Relaxed structures from a DFT study of these cases, among others:
- an antiparallel bilayer of SnS2 on ZrS2 in AbC AcB stacking; sites lettered from the bottom, anions in capitals, strained to a common lattice
- an antiparallel bilayer of SnS2 on ZrS2 in AbC BaC stacking; sites lettered from the bottom, anions in capitals, strained to a common lattice
- an antiparallel bilayer of SnS2 on ZrS2 midway between AbC AcB and AbC BaC stacking; sites lettered from the bottom, anions in capitals, strained to a common lattice
- an antiparallel bilayer of SnS2 on ZrS2 in AbC CbA stacking; sites lettered from the bottom, anions in capitals, strained to a common lattice
- an antiparallel bilayer of SnS2 on ZrS2 sliding from AbC AcB to AbC BaC stacking; sites lettered from the bottom, anions in capitals, strained to a common lattice
- an antiparallel bilayer of SnS2 on ZrS2 with its upper layer shifted 1/6 of the cell's long diagonal from AbC CbA stacking; sites lettered from the bottom, anions in capitals, strained to a common lattice
- an antiparallel bilayer of SnS2 on ZrS2 with its upper layer shifted 5/12 of the cell's long diagonal from AbC CbA stacking; sites lettered from the bottom, anions in capitals, strained to a common lattice
- an antiparallel bilayer of SnS2 on ZrS2 with its upper layer shifted 7/12 of the cell's long diagonal from AbC CbA stacking; sites lettered from the bottom, anions in capitals, strained to a common lattice

They can include metastable forms, forms that only their symmetry keeps from distorting, and reference structures, such as a clean host or a free molecule. Many lattices were held, and may come from another functional.

A free-standing sheet (4 S, 1 Sn and 1 Zr atoms), relaxed in r2SCAN+rVV10:
6
Lattice="3.1747 -1.8329 0 3.1747 1.8329 0 0 0 24" pbc="T T F"
S 0 0 7.266
Zr 2.116 0 8.713
S 4.233 0 10.16
S 4.233 0 13.806
Sn 2.116 0 15.27
S 0 0 16.735

A free-standing sheet (4 S, 1 Sn and 1 Zr atoms), relaxed in r2SCAN+rVV10 with the layers' lateral shift held:
6
Lattice="3.1747 -1.8329 0 3.1747 1.8329 0 0 0 24" pbc="T T F"
S 0 0 7.394
Zr 2.12 0 8.842
S 4.229 0 10.289
S 5.298 0 13.678
Sn 3.172 0 15.142
S 1.054 0 16.606

A free-standing sheet (4 S, 1 Sn and 1 Zr atoms), relaxed in r2SCAN+rVV10:
6
Lattice="3.1747 -1.8329 0 3.1747 1.8329 0 0 0 24" pbc="T T F"
S 0 0 7.574
Zr 2.116 0 9.021
S 4.233 0 10.469
S 0 0 13.498
Sn 4.233 0 14.963
S 2.116 0 16.426

A free-standing sheet (4 S, 1 Sn and 1 Zr atoms), relaxed in r2SCAN+rVV10 with the layers' lateral shift held:
6
Lattice="3.1747 -1.8329 0 3.1747 1.8329 0 0 0 24" pbc="T T F"
S 6.348 0 7.542
Zr 2.116 0 8.989
S 4.235 0 10.437
S 0.527 0 13.53
Sn 4.763 0 14.995
S 2.647 0 16.458

A free-standing sheet (4 S, 1 Sn and 1 Zr atoms), relaxed in r2SCAN+rVV10 with the layers' lateral shift held:
6
Lattice="3.1747 -1.8329 0 3.1747 1.8329 0 0 0 24" pbc="T T F"
S 0 0 7.505
Zr 2.117 0 8.953
S 4.233 0 10.4
S 1.06 0 13.566
Sn 5.29 0 15.031
S 3.173 0 16.495

A free-standing sheet (4 S, 1 Sn and 1 Zr atoms), relaxed in r2SCAN+rVV10 with the layers' lateral shift held:
6
Lattice="3.1747 -1.8329 0 3.1747 1.8329 0 0 0 24" pbc="T T F"
S 0 0 7.514
Zr 2.118 0 8.961
S 4.232 0 10.408
S 1.591 0 13.558
Sn 5.819 0 15.023
S 3.701 0 16.487

A free-standing sheet (4 S, 1 Sn and 1 Zr atoms), relaxed in r2SCAN+rVV10:
6
Lattice="3.1747 -1.8329 0 3.1747 1.8329 0 0 0 24" pbc="T T F"
S 0 0 7.537
Zr 2.116 0 8.983
S 4.233 0 10.431
S 2.116 0 13.536
Sn 0 0 15
S 4.233 0 16.464

A free-standing sheet (4 S, 1 Sn and 1 Zr atoms), relaxed in r2SCAN+rVV10 with the layers' lateral shift held:
6
Lattice="3.1747 -1.8329 0 3.1747 1.8329 0 0 0 24" pbc="T T F"
S 0 0 7.388
Zr 2.113 0 8.835
S 4.236 0 10.282
S 3.167 0 13.684
Sn 1.061 0 15.149
S 5.296 0 16.613

A free-standing sheet (4 S, 1 Sn and 1 Zr atoms), relaxed in rev-vdW-DF2:
6
Lattice="3.1761 -1.8337 0 3.1761 1.8337 0 0 0 24" pbc="T T F"
S 0 0 7.287
Zr 2.117 0 8.74
S 4.235 0 10.193
S 4.235 0 13.732
Sn 2.117 0 15.224
S 0 0 16.714

A free-standing sheet (4 S, 1 Sn and 1 Zr atoms), relaxed in rev-vdW-DF2 with the layers' lateral shift held:
6
Lattice="3.1761 -1.8337 0 3.1761 1.8337 0 0 0 24" pbc="T T F"
S 0 0 7.409
Zr 2.121 0 8.862
S 4.231 0 10.316
S 5.302 0 13.61
Sn 3.173 0 15.102
S 1.054 0 16.591

A free-standing sheet (4 S, 1 Sn and 1 Zr atoms), relaxed in rev-vdW-DF2:
6
Lattice="3.1761 -1.8337 0 3.1761 1.8337 0 0 0 24" pbc="T T F"
S 0 0 7.589
Zr 2.117 0 9.042
S 4.235 0 10.497
S 0 0 13.43
Sn 4.235 0 14.921
S 2.117 0 16.41

A free-standing sheet (4 S, 1 Sn and 1 Zr atoms), relaxed in rev-vdW-DF2 with the layers' lateral shift held:
6
Lattice="3.1761 -1.8337 0 3.1761 1.8337 0 0 0 24" pbc="T T F"
S 6.351 0 7.554
Zr 2.117 0 9.007
S 4.236 0 10.462
S 0.528 0 13.465
Sn 4.765 0 14.956
S 2.647 0 16.446

A free-standing sheet (4 S, 1 Sn and 1 Zr atoms), relaxed in rev-vdW-DF2 with the layers' lateral shift held:
6
Lattice="3.1761 -1.8337 0 3.1761 1.8337 0 0 0 24" pbc="T T F"
S -0.001 0 7.521
Zr 2.118 0 8.974
S 4.235 0 10.428
S 1.061 0 13.498
Sn 5.293 0 14.989
S 3.174 0 16.479

A free-standing sheet (4 S, 1 Sn and 1 Zr atoms), relaxed in rev-vdW-DF2 with the layers' lateral shift held:
6
Lattice="3.1761 -1.8337 0 3.1761 1.8337 0 0 0 24" pbc="T T F"
S -0.001 0 7.529
Zr 2.12 0 8.981
S 4.233 0 10.436
S 1.593 0 13.49
Sn 5.821 0 14.982
S 3.702 0 16.472

A free-standing sheet (4 S, 1 Sn and 1 Zr atoms), relaxed in rev-vdW-DF2:
6
Lattice="3.1761 -1.8337 0 3.1761 1.8337 0 0 0 24" pbc="T T F"
S 0 0 7.55
Zr 2.117 0 9.002
S 4.235 0 10.456
S 2.117 0 13.47
Sn 0 0 14.961
S 4.235 0 16.451

A free-standing sheet (4 S, 1 Sn and 1 Zr atoms), relaxed in rev-vdW-DF2 with the layers' lateral shift held:
6
Lattice="3.1761 -1.8337 0 3.1761 1.8337 0 0 0 24" pbc="T T F"
S 0 0 7.402
Zr 2.113 0 8.854
S 4.239 0 10.308
S 3.167 0 13.617
Sn 1.062 0 15.109
S 5.3 0 16.599

A free-standing sheet (4 S, 1 Sn and 1 Zr atoms), relaxed in optB86b-vdW:
6
Lattice="3.1712 -1.8309 0 3.1712 1.8309 0 0 0 24" pbc="T T F"
S 0 0 7.283
Zr 2.114 0 8.738
S 4.228 0 10.194
S 4.228 0 13.735
Sn 2.114 0 15.227
S 0 0 16.718

A free-standing sheet (4 S, 1 Sn and 1 Zr atoms), relaxed in optB86b-vdW with the layers' lateral shift held:
6
Lattice="3.1712 -1.8309 0 3.1712 1.8309 0 0 0 24" pbc="T T F"
S 0 0 7.404
Zr 2.117 0 8.86
S 4.224 0 10.316
S 5.293 0 13.614
Sn 3.168 0 15.106
S 1.052 0 16.596

A free-standing sheet (4 S, 1 Sn and 1 Zr atoms), relaxed in optB86b-vdW:
6
Lattice="3.1712 -1.8309 0 3.1712 1.8309 0 0 0 24" pbc="T T F"
S 0 0 7.581
Zr 2.114 0 9.036
S 4.228 0 10.494
S 0 0 13.437
Sn 4.228 0 14.929
S 2.114 0 16.418

A free-standing sheet (4 S, 1 Sn and 1 Zr atoms), relaxed in optB86b-vdW with the layers' lateral shift held:
6
Lattice="3.1712 -1.8309 0 3.1712 1.8309 0 0 0 24" pbc="T T F"
S 6.341 0 7.548
Zr 2.114 0 9.004
S 4.229 0 10.461
S 0.527 0 13.47
Sn 4.757 0 14.962
S 2.643 0 16.452

A free-standing sheet (4 S, 1 Sn and 1 Zr atoms), relaxed in optB86b-vdW with the layers' lateral shift held:
6
Lattice="3.1712 -1.8309 0 3.1712 1.8309 0 0 0 24" pbc="T T F"
S -0.001 0 7.514
Zr 2.115 0 8.969
S 4.228 0 10.426
S 1.06 0 13.504
Sn 5.285 0 14.996
S 3.169 0 16.486

A free-standing sheet (4 S, 1 Sn and 1 Zr atoms), relaxed in optB86b-vdW with the layers' lateral shift held:
6
Lattice="3.1712 -1.8309 0 3.1712 1.8309 0 0 0 24" pbc="T T F"
S 0 0 7.522
Zr 2.116 0 8.977
S 4.227 0 10.434
S 1.59 0 13.497
Sn 5.812 0 14.988
S 3.696 0 16.479

A free-standing sheet (4 S, 1 Sn and 1 Zr atoms), relaxed in optB86b-vdW:
6
Lattice="3.1712 -1.8309 0 3.1712 1.8309 0 0 0 24" pbc="T T F"
S 0 0 7.543
Zr 2.114 0 8.998
S 4.228 0 10.455
S 2.114 0 13.476
Sn 0 0 14.967
S 4.228 0 16.458

A free-standing sheet (4 S, 1 Sn and 1 Zr atoms), relaxed in optB86b-vdW with the layers' lateral shift held:
6
Lattice="3.1712 -1.8309 0 3.1712 1.8309 0 0 0 24" pbc="T T F"
S 0 0 7.397
Zr 2.11 0 8.852
S 4.232 0 10.308
S 3.162 0 13.621
Sn 1.06 0 15.113
S 5.292 0 16.604

A free-standing sheet (4 S, 1 Sn and 1 Zr atoms), relaxed in LDA:
6
Lattice="3.129 -1.8065 0 3.129 1.8065 0 0 0 24" pbc="T T F"
S 0 0 7.364
Zr 2.086 0 8.806
S 4.172 0 10.249
S 4.172 0 13.688
Sn 2.086 0 15.164
S 0 0 16.638

A free-standing sheet (4 S, 1 Sn and 1 Zr atoms), relaxed in LDA with the layers' lateral shift held:
6
Lattice="3.129 -1.8065 0 3.129 1.8065 0 0 0 24" pbc="T T F"
S 6.257 0 7.497
Zr 2.09 0 8.939
S 4.169 0 10.383
S 5.221 0 13.554
Sn 3.127 0 15.031
S 1.039 0 16.504

A free-standing sheet (4 S, 1 Sn and 1 Zr atoms), relaxed in LDA:
6
Lattice="3.129 -1.8065 0 3.129 1.8065 0 0 0 24" pbc="T T F"
S 0 0 7.693
Zr 2.086 0 9.135
S 4.172 0 10.583
S 0 0 13.357
Sn 4.172 0 14.834
S 2.086 0 16.306

A free-standing sheet (4 S, 1 Sn and 1 Zr atoms), relaxed in LDA with the layers' lateral shift held:
6
Lattice="3.129 -1.8065 0 3.129 1.8065 0 0 0 24" pbc="T T F"
S 6.257 0 7.657
Zr 2.086 0 9.098
S 4.173 0 10.545
S 0.52 0 13.394
Sn 4.694 0 14.871
S 2.608 0 16.343

A free-standing sheet (4 S, 1 Sn and 1 Zr atoms), relaxed in LDA with the layers' lateral shift held:
6
Lattice="3.129 -1.8065 0 3.129 1.8065 0 0 0 24" pbc="T T F"
S 6.257 0 7.615
Zr 2.088 0 9.056
S 4.171 0 10.503
S 1.046 0 13.436
Sn 5.214 0 14.913
S 3.127 0 16.385

A free-standing sheet (4 S, 1 Sn and 1 Zr atoms), relaxed in LDA with the layers' lateral shift held:
6
Lattice="3.129 -1.8065 0 3.129 1.8065 0 0 0 24" pbc="T T F"
S 6.257 0 7.618
Zr 2.089 0 9.059
S 4.17 0 10.506
S 1.569 0 13.433
Sn 5.735 0 14.91
S 3.647 0 16.383

A free-standing sheet (4 S, 1 Sn and 1 Zr atoms), relaxed in LDA:
6
Lattice="3.129 -1.8065 0 3.129 1.8065 0 0 0 24" pbc="T T F"
S 0 0 7.638
Zr 2.086 0 9.079
S 4.172 0 10.526
S 2.086 0 13.413
Sn 0 0 14.889
S 4.172 0 16.363

A free-standing sheet (4 S, 1 Sn and 1 Zr atoms), relaxed in LDA with the layers' lateral shift held:
6
Lattice="3.129 -1.8065 0 3.129 1.8065 0 0 0 24" pbc="T T F"
S 0.001 0 7.486
Zr 2.082 0 8.927
S 4.175 0 10.372
S 3.121 0 13.566
Sn 1.045 0 15.042
S 5.22 0 16.516

A free-standing sheet (4 S, 1 Sn and 1 Zr atoms), relaxed in r2SCAN+rVV10 with the layers' lateral shift held:
6
Lattice="3.1747 -1.8329 0 3.1747 1.8329 0 0 0 24" pbc="T T F"
S 3.174 1.832 7.456
Zr 2.117 -0.002 8.903
S 4.233 0.003 10.35
S 1.06 0.451 13.616
Sn 5.291 0.461 15.08
S 3.174 0.463 16.544
